Relaxed structures: Ru3Ga on amorphous Al2O3

The learned potential PET-MAD made the oxide and the electrode by melting and quenching. DFT then relaxed the atoms toward forces of 0.1 eV/Å.

A periodic stack of oxide and electrode (Al58Ga21O87Ru61), relaxed in r2SCAN:
227
Lattice="10.5 0 0 0 10.5 0 0 0 27.7527" pbc="T T T"
O 8.686 2.184 0.172
O 4.157 10.02 0.223
O 0.578 6.442 0.281
O 8.689 8.143 0.338
Al 1.357 2.852 0.421
O 6.237 6.502 0.38
Al 8.193 9.907 0.458
O 8.804 5.642 0.613
Al 4.452 1.101 0.747
O 3.115 2.318 0.723
O 10.454 3.763 1.11
Al 4.942 5.585 1.123
O 0.777 1.175 1.282
Al 7.351 7.473 1.292
O 1.782 8.773 1.284
O 3.328 6.153 1.488
O 6.772 9.089 1.512
Al 10.28 5.438 1.717
Al 8.946 2.05 1.939
O 8.366 0.362 1.972
O 5.601 1.135 2.085
O 7.632 3.169 2.494
O 5.613 4.772 2.486
Al 6.708 10.3 2.782
O 0.971 5.976 2.934
O 7.247 6.757 2.91
Al 1.894 9.109 2.921
Al 0.841 0.943 3.104
Al 7.514 4.898 3.083
Al 2.666 6.228 3.112
Al 6.242 2.317 3.245
O 10.085 2.193 3.306
O 9.258 5.229 3.327
O 2.543 0.206 3.383
O 0.268 9.723 3.49
O 2.649 7.823 3.883
O 5.852 9.16 4.047
O 3.195 4.872 4.097
O 7.029 0.998 4.154
Al 5.022 4.677 4.172
O 4.92 2.88 4.255
Al 6.418 7.486 4.277
Al 10.482 5.857 4.452
O 6.857 4.469 4.687
O 5.114 6.394 4.779
O 1.256 1.663 4.995
Al 10.414 2.776 4.962
Al 2.475 0.465 5.176
Al 10.463 9.203 5.155
O 0.698 4.402 5.294
O 0.301 7.421 5.257
Al 5.178 9.739 5.638
O 4.131 0.683 5.725
Al 2.47 4.588 5.738
O 7.393 7.594 5.714
Al 2.311 7.895 5.692
Al 7.703 1.025 5.804
O 8.887 2.454 5.762
O 1.62 9.539 5.828
O 9.04 10.014 5.788
Al 4.781 2.35 5.96
Al 7.633 3.712 6.12
O 4.098 8.442 6.188
O 2.783 6.268 6.331
O 6.487 2.37 6.447
O 3.583 3.495 6.515
Al 4.537 6.741 6.47
O 6.629 10.172 6.539
Al 7.934 8.998 6.741
O 8.398 5.015 6.891
Al 7.53 6.446 7.189
O 5.798 6.162 7.483
O 8.386 7.803 7.911
Ru 3.953 2.941 9.087
Ga 5.222 5.109 9.306
Ru 9.271 8.991 9.35
Ga 5.243 9.901 9.496
Ru 0.278 0.458 9.664
Ru 2.83 0.581 9.669
Ga 1.509 3.023 9.712
Ru 0.823 7.705 9.717
Ru 7.692 0.557 9.786
Ga 9.396 2.529 9.753
Ru 3.031 8.579 9.815
Ru 7.083 3.505 9.984
Ru 2.721 5.42 10.094
Ru 0.171 5.308 10.155
Ru 5.012 7.341 10.396
Ru 5.441 1.673 10.621
Ga 7.674 5.888 10.69
Ru 7.158 8.525 10.665
Ru 9.468 7.519 11.37
Ru 1.338 9.594 11.537
Ru 3.799 3.362 11.558
Ru 9.276 10.213 11.649
Ru 7.68 1.845 11.904
Ru 9.232 4.05 11.87
Ru 3.408 0.707 12.001
Ru 0.756 1.604 12.034
Ru 6.111 10.225 12.047
Ru 1.359 4.217 12.113
Ru 1.399 6.766 12.06
Ru 6.102 4.43 12.247
Ru 3.948 5.78 12.339
Ru 3.618 8.408 12.261
Ru 6.081 7.005 12.804
Ru 5.278 1.925 13.287
Ru 8.297 5.827 13.338
Ga 7.968 8.598 13.349
Ru 10.422 8.582 13.572
Ru 2.51 2.553 13.732
Ga 9.892 0.67 13.985
Ga 7.702 3.245 13.986
Ru 1.914 10.448 13.982
Ru 0.023 3.383 14.141
Ru 4.777 9.783 14.107
Ga 2.173 7.893 14.248
Ru 2.318 5.175 14.316
Ga 0.017 6.003 14.318
Ru 7.183 0.387 14.36
Ga 4.613 4.167 14.453
Ru 4.394 7.063 14.676
Ga 6.595 5.897 15.196
Ru 3.679 1.04 15.424
Ru 6.571 8.449 15.453
Ru 9.143 7.623 15.75
Ru 6.038 2.492 15.816
Ru 8.595 4.641 15.832
Ru 1.163 1.67 15.918
Ru 8.987 1.966 15.887
Ru 0.401 9.511 16.002
Ru 3.256 9.133 16.212
Ga 0.953 4.374 16.326
Ru 3.265 3.285 16.409
Ru 1.241 7.088 16.417
Ru 5.7 0.048 16.569
Ru 8.37 10.059 16.562
Ga 3.346 5.706 16.78
Ru 5.131 7.227 17.216
Ru 5.954 4.625 17.282
Ru 7.562 6.592 17.562
Ga 10.022 5.91 17.79
Ru 3.273 0.792 17.871
Ru 10.111 0.759 17.883
Ru 7.448 2.155 17.927
Ru 9.92 3.266 17.908
Ru 6.915 8.89 18.128
Ru 9.683 8.448 18.188
Ga 1.547 9.467 18.229
Ga 4.762 2.763 18.265
Ga 1.699 2.553 18.417
Ga 4.373 9.169 18.566
Ga 8.036 4.423 18.875
Ru 5.929 0.734 19.111
Ga 8.383 0.01 19.455
Al 6.355 6.095 19.899
O 1.929 6.454 20.03
O 4.833 5.399 20.33
O 9.674 7.675 20.397
O 7.684 5.131 20.787
O 5.389 1.66 20.899
Al 3.327 5.96 20.89
O 6.64 7.627 20.856
Al 0.597 6.871 21.011
Al 8.308 8.113 21.369
Al 6.597 0.374 21.559
O 8.038 9.817 21.61
O 10.461 5.318 21.87
O 3.814 7.371 21.965
Al 5.392 8.08 22.023
Al 8.743 5.112 22.166
Al 5.578 2.716 22.252
O 2.608 5.19 22.404
O 5.239 9.818 22.363
O 1.091 7.698 22.539
O 7.029 1.696 22.711
O 5.673 4.232 23.033
O 8.743 7.1 22.981
Al 1.075 4.803 23.16
O 4.342 1.892 23.344
Al 2.631 6.891 23.291
O 8.765 3.877 23.36
O 6.169 7.313 23.399
Al 4.111 10.463 23.555
O 2.393 0.56 23.93
Al 8.027 2.432 23.92
Al 5.536 5.7 23.87
O 1.187 3.187 23.959
Al 10.383 7.402 23.953
Al 2.711 2.31 24.054
O 3.138 8.667 24.34
O 1.129 6.14 24.369
O 3.959 6.206 24.502
Al 7.609 7.399 24.549
O 0.072 9.206 24.49
O 9.367 1.428 24.687
Al 1.732 9.681 24.794
O 7.73 9.269 24.885
O 5.037 0.19 25.059
Al 5.129 1.949 25.232
O 6.772 5.829 25.2
Al 9.229 10.172 25.208
O 6.844 2.343 25.251
Al 10.492 2.764 25.297
O 3.597 2.853 25.463
O 9.232 7.12 25.492
Al 4.087 7.618 25.506
Al 6.268 9.724 25.871
O 5.617 8.159 26.007
O 9.759 4.09 26.058
O 1.779 9.906 26.544
O 0.918 1.977 26.61
Al 6.388 5.321 26.793
O 3.013 7.434 26.893
O 9.589 10.234 26.968
O 7.048 0.246 27.075
Al 7.085 2.127 27.061
Al 3.724 3.389 27.141
O 5.229 2.108 27.172
Al 9.573 6.887 27.208
O 7.22 3.927 27.301
O 4.725 4.826 27.282
Al 0.613 0.417 27.435
O 2.196 4.33 27.42
Al 8.996 3.949 27.585
Al 2.246 6.058 27.725
Al 2.814 9.029 27.718

A periodic stack of oxide and electrode (Al58Ga21O87Ru61), relaxed in r2SCAN:
227
Lattice="10.5 0 0 0 10.5 0 0 0 27.3073" pbc="T T T"
O 9.822 0.704 0.059
O 7.051 2.23 0.262
O 2.231 1.418 0.379
O 6.662 7.291 0.566
Al 8.162 0.97 0.864
O 2.064 9.436 0.861
Al 1.996 7.587 0.954
Al 0.188 9.645 1.033
O 3.923 7.62 1.143
O 5.013 3.316 1.151
Al 6.814 3.885 1.188
O 0.13 2.866 1.305
Al 1.271 4.367 1.361
Al 2.28 0.455 1.822
O 2.056 6.018 1.84
O 0.324 7.966 1.756
O 10.156 5.091 1.951
O 6.499 5.288 2.342
Al 6.993 6.957 2.312
O 0.682 0.196 2.535
O 8.504 0.446 2.455
O 7.806 3.278 2.507
Al 9.535 3.536 2.543
Al 4.042 2.963 2.584
O 2.494 3.765 2.583
Al 10.302 6.632 2.749
O 3.538 1.193 2.941
Al 4.178 7.705 2.891
O 8.572 7.109 3.106
O 5.897 8.075 3.175
Al 9.819 0.768 3.532
Al 2.401 5.261 3.587
O 3.404 9.031 3.817
Al 6.932 4.247 3.929
O 3.86 6.272 3.935
O 9.964 2.534 3.959
O 5.035 3.53 3.97
O 0.922 6.132 4.078
Al 3.989 0.188 4.335
O 8.746 4.867 4.416
O 5.75 0.109 4.652
Al 6.152 8.886 4.79
O 6.588 5.864 4.898
Al 8.246 6.576 4.857
O 2.46 3.909 5.146
O 9.671 10.383 5.062
O 7.385 2.965 5.229
Al 9.209 3.45 5.392
Al 4.972 6.276 5.388
O 7.647 8.322 5.377
Al 4.147 3.555 5.569
Al 6.471 1.514 5.725
Al 3.138 8.573 5.679
Al 0.717 6.304 5.834
O 9.704 7.187 5.764
O 4.873 8.015 5.759
Al 9.233 8.866 5.919
O 3.235 10.352 5.939
O 4.764 1.998 6.17
O 2.04 7.39 6.209
Al 1.212 3.253 6.343
O 0.184 4.666 6.292
O 10.091 2.299 6.52
O 4.545 5.002 6.474
O 7.585 0.737 6.744
Al 9.306 0.736 6.721
Al 3.636 1.029 7.32
O 2.27 2.222 7.256
O 9.733 9.637 7.41
Ru 4.53 5.335 8.536
Ga 6.822 5.541 9.214
Ga 2.104 2.077 9.303
Ga 4.973 2.953 9.361
Ru 9.698 9.097 9.379
Ga 5.965 9.361 9.368
Ru 1.913 9.864 9.392
Ru 2.789 7.029 9.493
Ru 4.185 0.657 9.728
Ga 9.172 2.538 9.721
Ru 9.138 5.098 9.971
Ru 2.795 4.504 10.073
Ru 7.991 7.618 10.147
Ru 8.046 0.41 10.22
Ru 0.787 5.888 10.363
Ru 5.246 7.181 10.568
Ru 0.145 0.595 10.674
Ru 7.062 3.47 10.816
Ru 3.623 9.012 10.924
Ru 0.7 3.163 11.09
Ru 0.926 8.275 11.092
Ru 4.993 4.663 11.269
Ga 6.145 1.281 11.594
Ga 2.4 1.124 11.902
Ru 3.003 6.388 11.947
Ru 6.536 9.137 11.86
Ru 9.455 6.71 11.994
Ru 9.123 9.417 11.979
Ga 9.12 4.085 12.228
Ru 6.85 6.242 12.277
Ru 2.93 3.623 12.48
Ru 8.724 1.563 12.555
Ru 4.438 0.131 12.961
Ga 1.002 5.262 12.953
Ru 2.268 9.145 13.029
Ru 4.789 7.886 13.165
Ru 0.338 0.286 13.46
Ru 6.998 3.887 13.507
Ru 4.724 5.31 13.739
Ru 0.41 2.808 13.77
Ga 7.951 7.844 13.8
Ga 0.093 7.939 13.784
Ga 4.729 2.673 13.865
Ru 6.841 1.384 14.192
Ru 2.515 1.494 14.507
Ru 9.397 5.217 14.452
Ga 2.839 6.92 14.491
Ga 6.197 9.543 14.511
Ru 8.819 10.037 14.868
Ru 2.507 4.188 14.966
Ru 6.968 5.86 15.149
Ru 3.473 9.378 15.173
Ru 8.679 2.746 15.293
Ru 4.812 0.852 15.748
Ru 0.899 6.264 15.725
Ru 0.869 9.215 15.724
Ru 0.317 1.182 15.854
Ru 5.202 7.589 15.864
Ru 6.184 3.303 16.079
Ru 9.137 7.444 16.098
Ru 0.294 3.84 16.164
Ga 4.465 5.225 16.27
Ru 7.369 0.903 16.683
Ru 3.41 2.772 16.752
Ru 8.517 4.81 16.891
Ru 7.041 8.849 16.898
Ru 2.687 7.78 17.074
Ru 2.646 0.346 17.241
Ru 9.397 9.824 17.361
Ru 2.09 5.054 17.623
Ru 9.368 2.304 17.704
Ga 4.704 9.434 17.696
Ga 6.516 6.063 17.896
Ru 0.227 6.892 17.991
Ru 5.19 1.575 18.105
Ga 1.353 2.352 18.162
Ga 7.207 3.142 18.475
Ru 4.856 4.155 18.478
Ga 1.162 9.198 18.512
Ru 8.371 7.528 18.568
Ga 3.943 6.497 18.66
Ru 10.412 4.464 18.796
Al 3.136 0.344 19.898
O 4.536 1.561 20.226
O 1.897 9.62 20.334
O 7.419 0.663 20.439
O 7.723 8.335 20.369
Al 8.76 2.036 20.642
O 9.985 3.456 20.703
O 4.709 4.134 20.688
O 2.147 1.804 20.782
O 9.876 0.633 20.869
O 4.588 9.742 20.964
Al 8.532 9.805 20.962
Al 5.778 0.59 21.056
Al 3.619 2.839 21.165
Al 7.331 6.907 21.272
O 5.465 6.952 21.423
Al 0.62 10.029 21.407
Al 0.989 3 21.465
O 7.225 5.097 21.709
O 9.997 8.718 21.682
O 2.28 4.181 21.764
Al 5.441 5.211 21.777
Al 4.566 8.37 22.025
O 8.287 2.402 22.457
O 5.991 1.226 22.659
O 8.076 9.915 22.701
Al 8.156 4.119 22.89
O 7.915 7.27 22.917
O 3.877 2.675 22.99
O 3.132 8.335 23.132
O 1.093 10.326 23.108
O 0.626 2.585 23.187
Al 3.158 4.254 23.28
Al 9.168 8.524 23.266
O 4.71 5.152 23.432
Al 7.652 0.945 23.49
O 5.509 8.716 23.51
O 9.545 4.748 23.808
Al 1.651 8.859 23.925
Al 0.377 1.1 24.097
Al 5.018 1.748 24.059
O 0.181 7.945 24.227
Al 6.864 7.876 24.206
Al 0.447 3.888 24.364
O 7.227 4.175 24.448
O 2.025 4.744 24.544
O 3.947 0.47 24.635
O 9.254 0.654 24.619
Al 4.095 9.186 24.552
O 6.529 0.914 24.973
Al 5.601 4.866 25.025
O 8.209 8.695 24.991
O 6.461 6.544 25.319
O 2.474 9.27 25.437
O 1.363 1.383 25.495
O 4.989 3.155 25.455
Al 8.683 4.431 25.551
O 10.072 3.325 25.833
Al 0.013 7.398 25.922
O 5.135 8.774 26.026
Al 8.953 10.032 26.03
O 9.239 6.183 26.098
Al 2.828 0.497 26.165
Al 2.529 5.342 26.195
O 4.263 5.816 26.23
Al 5.998 10.338 26.288
O 1.575 6.827 26.602
Al 7.615 6.462 26.674
O 10.11 8.868 26.774
O 4.652 0.731 27.046
Al 0.649 2.221 27.022
Al 5.336 2.344 27.01
O 7.451 4.724 27.011
Al 4.987 7.303 27.044
O 1.842 4.025 27.062
O 7.512 10.141 27.144

A periodic stack of oxide and electrode (Al58Ga21O87Ru61), relaxed in r2SCAN:
227
Lattice="10.5 0 0 0 10.5 0 0 0 28.5302" pbc="T T T"
O 8.483 8.412 0.144
O 0.796 0.733 0.325
O 6.253 0.081 0.391
O 5.893 7.447 0.503
O 8.453 1.955 0.559
Al 6.622 5.873 0.591
Al 9.591 7.157 0.746
Al 6.811 8.905 0.74
Al 9.98 1.453 1.231
Al 2.303 1.369 1.304
Al 3.58 5.98 1.3
O 5.144 4.993 1.358
Al 2.123 8.707 1.492
O 8.176 6.274 1.582
O 0.613 7.64 1.725
Al 7.271 0.941 1.771
O 3.282 2.721 2
O 3.359 7.58 2.245
O 6.189 2.2 2.281
Al 4.954 3.373 2.305
O 2.305 5.167 2.327
O 2.447 10.309 2.267
O 0.773 2.078 2.423
O 7.09 9.59 2.422
O 9.053 0.79 2.63
Al 1.198 6.397 2.966
O 10.159 5.635 3.327
Al 8.415 5.973 3.256
Al 2.53 3.543 3.43
Al 10.313 1.267 3.757
O 4.28 4.1 3.835
Al 2.487 0.172 4.016
O 8.039 4.399 3.973
Al 7.009 8.894 4.014
Al 3.744 7.705 4.083
O 8.217 7.468 4.204
O 1.854 7.272 4.348
O 5.61 7.835 4.261
O 2.844 1.854 4.423
Al 10.009 4.331 4.54
O 0.775 10.476 4.553
O 1.347 4.241 4.706
O 3.496 9.407 4.683
O 9.916 2.556 4.846
Al 4.516 4.734 5.445
O 4.007 6.45 5.447
O 7.053 10.125 5.387
O 5.586 2.318 5.667
Al 7.586 4.248 5.706
Al 3.882 2.052 5.902
O 9.12 5.32 5.946
Al 8.783 7.092 5.894
O 6.151 5.256 5.966
Al 5.648 7.085 5.961
Al 1.406 7.314 6.07
O 10.229 8.046 6.072
Al 0.385 9.742 6.201
Al 6.844 1.317 6.291
O 3.409 3.722 6.413
O 8.028 2.689 6.532
Al 1.705 4.223 6.486
Al 3.566 9.547 6.518
Al 9.782 2.188 6.624
O 7.301 7.669 6.657
O 1.923 8.897 6.731
O 9.916 0.489 6.84
O 3.53 0.696 6.856
O 5.01 8.59 6.865
O 1.621 5.893 7.017
Al 6.646 9.302 7.017
O 0.534 3.203 7.295
O 6.722 0.36 7.789
Ga 2.103 5.998 9.064
Ga 0.574 3.451 9.595
Ga 0.107 0.493 9.752
Ga 6.547 0.694 9.819
Ga 6.272 7.347 9.762
Ru 0.275 8.413 10.128
Ga 3.671 3.304 10.154
Ru 10.476 5.749 10.286
Ga 3.943 8.646 10.3
Ru 4.17 5.819 10.447
Ga 8.223 4.609 10.617
Ru 4.245 0.742 10.707
Ru 8.618 9.96 10.79
Ru 8.591 7.4 10.93
Ru 1.701 1.927 11.184
Ru 8.159 2.068 11.26
Ru 5.914 3.358 11.27
Ru 2.051 7.182 11.328
Ru 1.889 9.937 11.442
Ru 1.94 4.572 11.729
Ru 6.174 9.131 11.661
Ru 6.415 5.961 11.796
Ru 10.114 3.569 12.127
Ru 10.219 0.918 12.337
Ru 6.063 1.15 12.581
Ru 4.352 7.399 12.648
Ru 10.096 8.83 12.566
Ru 3.764 2.377 12.687
Ru 4.363 4.804 12.844
Ru 0.087 6.209 12.777
Ru 4.019 9.934 12.818
Ru 7.89 7.481 13.345
Ru 8.053 4.778 13.412
Ru 7.954 10.109 13.409
Ru 1.928 8.181 13.665
Ru 8.501 2.177 13.827
Ru 1.427 2.737 13.76
Ga 1.839 0.28 13.961
Ga 2.211 5.45 14.006
Ru 6.064 3.294 14.087
Ru 5.975 6.141 14.219
Ru 5.836 8.784 14.308
Ga 10.166 4.444 14.612
Ru 4.534 0.982 14.822
Ru 10.075 7.727 14.796
Ru 9.939 0.125 14.86
Ru 3.808 3.401 15.196
Ru 3.909 6.862 15.28
Ga 3.512 9.334 15.533
Ru 8.117 6.208 15.67
Ru 7.976 8.885 15.712
Ru 7.854 3.677 15.916
Ga 7.926 1.006 16.148
Ru 1.498 6.676 16.084
Ru 2.26 1.604 16.246
Ru 10.198 2.338 16.19
Ru 1.647 4.098 16.193
Ru 1.097 9.279 16.221
Ru 5.63 4.946 16.415
Ru 5.764 2.295 16.571
Ru 5.775 10.13 16.599
Ru 5.974 7.474 16.774
Ga 9.983 5.04 17.209
Ru 9.713 7.572 17.261
Ru 3.333 7.812 17.632
Ru 9.52 10.162 17.659
Ru 3.681 3.538 17.797
Ru 7.636 5.607 18.14
Ru 1.486 0.329 18.232
Ga 4.059 1.049 18.18
Ru 2.123 5.548 18.263
Ru 8.315 2.527 18.388
Ru 1.023 3.066 18.354
Ru 4.668 5.901 18.44
Ga 7.717 8.33 18.557
Ga 7.024 0.496 18.733
Ga 1.065 8.11 18.711
Ga 6.108 3.681 18.782
Ru 5.215 9.158 18.773
Ga 10.111 1.285 19.43
Ru 2.938 9.615 19.493
Ga 9.635 4.388 19.558
Al 8.176 2.078 21.247
Al 8.594 9.724 21.223
O 9.67 0.712 21.291
O 10.24 8.861 21.443
O 2.492 9.64 21.539
O 3.1 6.529 21.645
O 7.279 0.406 21.683
O 6.914 3.25 21.804
O 4.724 1.296 21.871
O 5.185 8.691 21.918
Al 0.795 10.317 21.913
O 1.381 1.683 21.957
O 3.635 3.513 22.095
O 6.656 5.836 22.066
Al 3.399 8.172 22.11
O 9.245 3.255 22.225
Al 3.075 1.766 22.311
Al 5.328 2.959 22.329
O 7.988 8.369 22.32
Al 5.705 10.391 22.343
Al 6.44 7.471 22.453
Al 9.622 7.623 22.515
Al 7.9 4.693 22.642
Al 2.91 5.084 22.561
O 9.362 5.889 22.625
Al 0.379 2.949 22.761
O 1.222 4.56 23.003
O 0.849 10.042 23.679
Al 0.109 5.661 23.894
O 0.327 7.428 23.861
O 3.161 8.056 23.875
O 3.046 1.302 24.035
O 5.404 2.884 24.102
O 5.517 10.453 24.099
O 3.704 5.342 24.155
O 6.017 7.448 24.223
O 0.41 2.36 24.431
O 7.75 4.857 24.436
Al 1.561 8.504 24.651
Al 1.489 0.797 24.782
Al 4.325 6.945 24.826
Al 4.62 1.427 24.912
Al 4.707 4.186 25.126
Al 6.954 6.197 25.185
O 0.04 5.072 25.579
Al 5.606 9.459 25.632
O 2.01 9.805 25.826
O 5.422 5.606 25.876
O 3.881 2.904 25.994
Al 0.269 3.183 26.026
O 1.881 7.126 26.067
O 8.306 6.833 26.21
O 4.432 8.156 26.207
O 7.136 9.285 26.35
O 4.847 0.416 26.377
O 1.279 1.555 26.5
Al 9.049 5.283 26.821
Al 8.591 8.573 26.841
O 10.119 9.367 26.817
O 9.22 3.409 26.868
Al 2.662 2.533 27.133
Al 1.356 5.758 27.127
O 1.601 3.961 27.178
Al 3.01 7.912 27.201
Al 1.058 10.207 27.315
O 6.178 2.543 27.614
Al 5.232 1.149 27.914
Al 7.768 3.073 27.87
O 7.593 4.885 27.998
O 10.266 6.085 28.007
O 2.84 6.373 28.252
O 2.244 9.062 28.315
O 3.417 1.501 28.368

A periodic stack of oxide and electrode (Al58Ga21O87Ru61), relaxed in r2SCAN:
227
Lattice="10.5 0 0 0 10.5 0 0 0 27.2771" pbc="T T T"
O 7.769 3.151 0.213
O 8.15 0.428 0.411
Al 4.658 5.276 0.444
O 5.12 3.512 0.64
O 5.708 6.61 0.712
Al 7.489 7.06 0.661
O 2.958 5.336 0.964
O 4.363 0.831 1.128
Al 1.907 7.634 1.23
O 3.547 8.59 1.151
O 0.42 6.468 1.258
Al 2.708 10.219 1.329
Al 0.607 2.117 1.428
Al 6.634 3.373 1.626
O 6.872 8.595 1.552
Al 5.138 8.141 1.891
O 1.367 3.545 1.974
O 1.218 9.188 1.99
Al 8.211 0.834 2.106
O 1.979 1.167 2.069
O 8.269 6.798 2.295
O 6.7 1.755 2.389
O 9.72 1.739 2.459
Al 1.975 5.122 2.563
Al 5.2 0.817 2.685
O 6.557 4.687 2.695
Al 9.934 6.375 2.731
O 2.34 6.87 2.856
Al 7.961 8.482 3.007
O 5.149 9.624 3.141
Al 2.579 2.491 3.218
O 8.282 10.139 3.287
O 4.922 7.053 3.384
O 3.184 4.169 3.54
O 0.41 5.303 3.737
Al 0.641 9.065 3.701
O 4.157 1.694 3.788
O 9.778 7.852 3.82
Al 6.346 5.984 3.884
Al 10.259 1.508 4.149
Al 3.253 7.367 4.343
O 1.38 2.136 4.476
O 7.1 8.015 4.537
O 2.045 8.702 4.656
O 10.493 10.365 4.721
Al 5.644 9.104 4.807
O 7.866 5.694 4.987
O 8.95 2.15 5.118
Al 3.792 4.58 5.161
O 5.464 5.12 5.257
O 2.637 5.931 5.41
Al 8.761 7.259 5.392
O 5.993 0.243 5.451
Al 0.874 5.364 5.479
Al 4.628 1.653 5.569
O 4.204 8.461 5.618
O 6.255 2.632 5.72
Al 7.441 1.293 5.803
Al 6.992 4.294 5.802
O 3.523 3.091 6.051
O 3.128 0.665 6.224
Al 1.922 2.215 6.246
Al 2.696 9.422 6.179
O 0.71 3.803 6.316
O 10.284 6.501 6.265
O 9.099 8.64 6.474
Al 10.051 10.226 6.506
Al 9.73 2.815 6.724
O 0.415 1.387 6.933
O 8.248 3.788 6.959
O 8.507 0.647 7.069
O 1.043 9.159 7.075
Al 10.257 7.756 7.579
Ga 5.728 10.314 8.636
Ga 7.322 3.74 8.68
Ga 8.387 0.547 9.096
Ru 3.463 0.903 9.054
Ru 0.938 1.518 9.186
Ga 3.66 8.711 9.173
Ru 2.838 3.439 9.341
Ru 1.02 9.43 9.316
Ga 0.424 4.276 9.356
Ru 8.788 5.703 9.438
Ru 6.431 8.052 9.386
Ru 5.946 5.714 9.532
Ga 3.409 6.033 9.642
Ru 8.988 8.54 9.745
Ru 6.184 1.918 9.884
Ru 9.121 2.713 10.187
Ga 0.315 7.039 10.501
Ru 3.977 2.158 11.144
Ru 4.693 10.082 11.11
Ru 9.97 0.12 11.18
Ru 2.105 0.303 11.15
Ru 7.087 4.176 11.268
Ru 2.552 7.985 11.3
Ru 7.3 9.723 11.271
Ru 1.151 2.697 11.378
Ru 7.571 6.757 11.391
Ru 4.476 4.602 11.509
Ru 1.853 5.159 11.456
Ru 5.112 7.333 11.561
Ru 9.58 4.935 11.735
Ga 7.363 1.665 11.996
Ru 9.29 8.382 12.346
Ru 9.611 2.391 12.716
Ga 1.226 9.276 13.11
Ru 3.33 6.315 13.16
Ru 0.722 6.798 13.206
Ru 3.595 0.968 13.274
Ru 5.511 2.965 13.282
Ru 2.848 3.481 13.27
Ru 4.002 8.856 13.3
Ru 6.068 5.649 13.356
Ru 6.77 8.161 13.387
Ga 5.949 0.086 13.469
Ru 8.659 0.06 13.618
Ru 1.043 1.202 13.646
Ru 7.998 3.867 13.729
Ga 0.367 4.258 13.891
Ru 8.751 6.318 13.867
Ga 4.157 4.754 14.983
Ru 4.832 7.338 15.071
Ru 2.269 7.931 15.126
Ga 8.683 8.578 15.146
Ru 6.973 1.644 15.154
Ga 9.614 1.954 15.292
Ru 0.352 9.921 15.548
Ga 3.709 10.231 15.498
Ru 4.383 2.25 15.596
Ru 1.799 5.282 15.566
Ru 6.398 4.131 15.675
Ru 10.47 7.002 15.805
Ru 6.289 9.41 15.758
Ru 7.133 6.727 15.895
Ru 8.975 4.819 16.045
Ru 1.77 1.565 16.069
Ru 8.463 0.1 16.64
Ru 8.039 2.73 17.249
Ru 0.288 3.293 17.166
Ru 4.786 5.809 17.222
Ru 5.763 0.787 17.32
Ga 2.85 3.721 17.338
Ru 4.41 8.587 17.301
Ru 2.153 9.742 17.404
Ga 2.485 7.001 17.619
Ru 0.082 0.863 17.834
Ga 10.335 8.734 17.799
Ru 7.074 5.109 17.902
Ru 0.513 5.584 17.867
Ru 8.837 6.761 17.917
Ga 5.348 3.227 17.966
Ru 3.481 1.286 18.104
Ga 6.618 7.947 18.184
Ga 7.664 0.966 18.893
O 9.752 5.971 19.697
O 0.137 0.713 20.134
O 3.026 0.763 20.197
Al 10.466 7.443 20.483
Al 1.565 10.245 20.457
O 7.926 1.74 20.74
O 1.476 8.448 20.707
Al 9.186 4.76 20.814
Al 9.662 1.735 21.102
O 10.323 3.426 21.129
O 7.488 4.435 21.07
Al 3.644 1.991 21.229
O 5.084 3.057 21.208
O 9.285 8.27 21.428
Al 6.798 2.871 21.517
O 1.021 6.115 21.529
O 2.717 3.483 21.641
O 6.463 7.356 21.563
Al 1.217 4.332 21.858
Al 2.303 7.379 21.983
O 3.628 6.075 22.101
Al 4.274 4.403 22.197
O 3.77 8.524 22.196
Al 7.776 8.453 22.234
Al 7.365 5.902 22.337
O 1.674 0.059 22.391
O 9.148 5.62 22.381
Al 4.976 7.219 22.57
O 4.12 1.077 22.777
O 9.534 1.176 22.838
O 7.209 9.934 22.847
O 5.837 5.19 22.881
Al 3.294 10.017 22.948
O 6.704 2.186 23.241
Al 0.004 6.28 23.443
Al 7.873 0.825 23.543
O 0.801 4.599 23.541
Al 0.541 0.667 23.604
O 7.765 7.262 23.596
O 1.364 7.595 23.581
Al 5.014 2.086 23.948
O 4.324 3.692 23.9
O 5.201 7.057 24.392
O 1.034 2.098 24.596
Al 5.12 5.201 24.65
O 3.192 9.459 24.624
Al 0.262 3.705 24.928
O 0.666 10.155 25.043
O 9.911 6.382 25.055
Al 6.899 7.155 25.068
Al 1.583 8.585 25.085
O 8.032 0.647 25.308
O 9.094 3.309 25.402
O 6.742 5.315 25.507
O 4.679 1.432 25.578
Al 4.129 10.178 25.934
Al 1.395 1.154 26.091
O 4.001 5.066 26.055
Al 8.106 4.502 26.307
O 0.852 4.666 26.325
O 5.65 9.577 26.293
O 7.701 8.069 26.375
Al 7.324 9.842 26.513
Al 8.723 1.805 26.561
O 1.402 7.656 26.614
Al 10.494 6.299 26.701
O 2.568 0.024 26.83
O 2.591 2.634 26.799
Al 2.481 4.402 26.794
O 0.006 1.67 27.105
Al 4.236 2.127 27.196
O 8.72 5.813 27.27
